Relaxed structures from a DFT study of the aqueous equilibrium C2H3O3⁻ ⇌ C2H2O3²⁻ + H⁺; ligand, in any protonation state: glycolate

They can include metastable forms and fragments. Learned potentials proposed many of the starting structures.

A dissolved species (2 C, 2 H and 3 O atoms, charge -2, singlet), relaxed in B3LYP-D4 in a continuum of water:
7
pbc="F F F"
O -1.136 0.986 -0.977
C -0.303 0.595 0.043
C 0.385 -0.789 -0.088
O 0.151 -1.508 -1.1
O 1.164 -1.127 0.858
H -0.812 0.543 1.042
H 0.551 1.3 0.221

A dissolved species with 12 outer waters (2 C, 26 H and 15 O atoms, charge -2, singlet), relaxed in B3LYP-D4 in a continuum of water:
43
pbc="F F F"
O -0.39 -0.841 1.377
C 0.773 -1.584 1.277
C 1.611 -1.336 0.013
O 2.705 -1.971 -0.082
O 1.193 -0.529 -0.865
H 1.467 -1.405 2.127
H 0.579 -2.679 1.287
O -1.802 -0.756 3.569
H -1.723 0.191 3.814
H -1.203 -0.84 2.753
O -1.411 2.047 3.903
H -2.235 2.524 3.722
H -0.933 2.017 3.027
O 3.6 -3.637 1.865
H 3.26 -3.027 1.159
H 4.416 -4.007 1.498
O -1.456 2.659 -0.671
H -1.488 1.743 -1.043
H -0.971 3.165 -1.36
O -2.475 -1.656 0.071
H -1.634 -1.384 0.581
H -3.195 -1.445 0.7
O -1.316 0.097 -1.698
H -1.93 -0.488 -1.194
H -0.428 -0.137 -1.327
O 4.088 -1.894 -2.449
H 3.645 -1.15 -2.899
H 3.606 -1.936 -1.585
O 2.36 0.342 -3.105
H 2.882 1.125 -2.871
H 1.99 0.011 -2.238
O -0.13 1.288 -3.961
H -0.695 0.833 -3.301
H 0.776 0.957 -3.753
O -0.049 3.793 -2.835
H -0.582 4.398 -3.372
H -0.079 2.927 -3.317
O -4.19 -1.012 2.284
H -4.571 -0.124 2.21
H -3.351 -0.886 2.804
O -0.055 1.739 1.596
H -0.159 0.734 1.475
H -0.499 2.135 0.815

A dissolved species with 12 outer waters (2 C, 26 H and 15 O atoms, charge -2, singlet), relaxed in B3LYP-D4 in a continuum of water:
43
pbc="F F F"
O -0.865 -0.2 1.316
C -0.116 -1.338 1.068
C 0.614 -1.372 -0.285
O 1.341 -2.389 -0.512
O 0.467 -0.422 -1.104
H 0.676 -1.497 1.832
H -0.73 -2.265 1.09
O 1.519 -4.487 1.197
H 2.077 -5.121 0.724
H 1.444 -3.71 0.583
O 0.337 2.256 -0.69
H 0.327 1.271 -0.812
H 0.378 2.352 0.294
O 3.369 -2.125 -2.316
H 3.127 -1.268 -2.732
H 2.635 -2.261 -1.662
O -4.757 0.372 1.819
H -4.142 0.369 1.034
H -5.087 1.281 1.876
O -2.275 2.706 -1.388
H -2.61 3.451 -0.867
H -1.32 2.629 -1.137
O -1.587 2.587 3.967
H -2.269 3.188 3.631
H -1.946 1.674 3.795
O -2.41 0.05 3.406
H -3.291 0.143 2.985
H -1.789 -0.122 2.623
O -2.95 0.221 -0.178
H -2.109 0.04 0.367
H -2.782 1.083 -0.615
O 2.596 2.796 -2.14
H 3.363 2.819 -1.548
H 1.814 2.677 -1.543
O 3.278 -4.141 -4.162
H 4.197 -4.424 -4.28
H 3.324 -3.408 -3.496
O 0.412 1.937 2.019
H -0.053 1.065 1.761
H -0.2 2.333 2.672
O 2.114 0.212 -3.197
H 2.399 1.107 -2.909
H 1.484 -0.067 -2.487

A dissolved species with 12 outer waters (2 C, 26 H and 15 O atoms, charge -2, singlet), relaxed in B3LYP-D4 in a continuum of water:
43
pbc="F F F"
O -1.056 0.64 1.359
C -0.925 -0.674 0.939
C 0.455 -1.079 0.404
O 0.549 -2.267 -0.055
O 1.419 -0.271 0.42
H -1.146 -1.399 1.753
H -1.638 -0.926 0.125
O -4.842 0.335 -0.537
H -4.365 0.837 0.175
H -5.772 0.588 -0.436
O 1.775 -2.303 -2.564
H 2.053 -1.357 -2.573
H 1.315 -2.376 -1.696
O 0.216 1.873 -2.704
H 0.366 2.698 -3.189
H -0.02 2.157 -1.779
O -2.52 4.15 0.368
H -2.304 4.775 1.076
H -1.671 3.668 0.184
O -0.364 2.576 -0.151
H -0.653 1.746 0.394
H 0.491 2.8 0.264
O 4.011 -3.751 -1.952
H 4.77 -3.15 -1.99
H 3.237 -3.203 -2.249
O 1.999 2.187 1.542
H 1.807 1.317 1.12
H 1.424 2.154 2.337
O 2.461 0.352 -2.082
H 1.714 0.921 -2.384
H 2.216 0.134 -1.155
O 2.806 -3.766 0.633
H 2.028 -3.207 0.408
H 3.312 -3.806 -0.206
O 0.093 1.493 3.507
H -0.53 2.129 3.888
H -0.383 1.111 2.687
O -3.465 1.654 1.406
H -3.272 2.562 1.092
H -2.554 1.21 1.412
O -1.408 -4.135 0.109
H -0.711 -3.431 0.062
H -0.919 -4.968 0.039
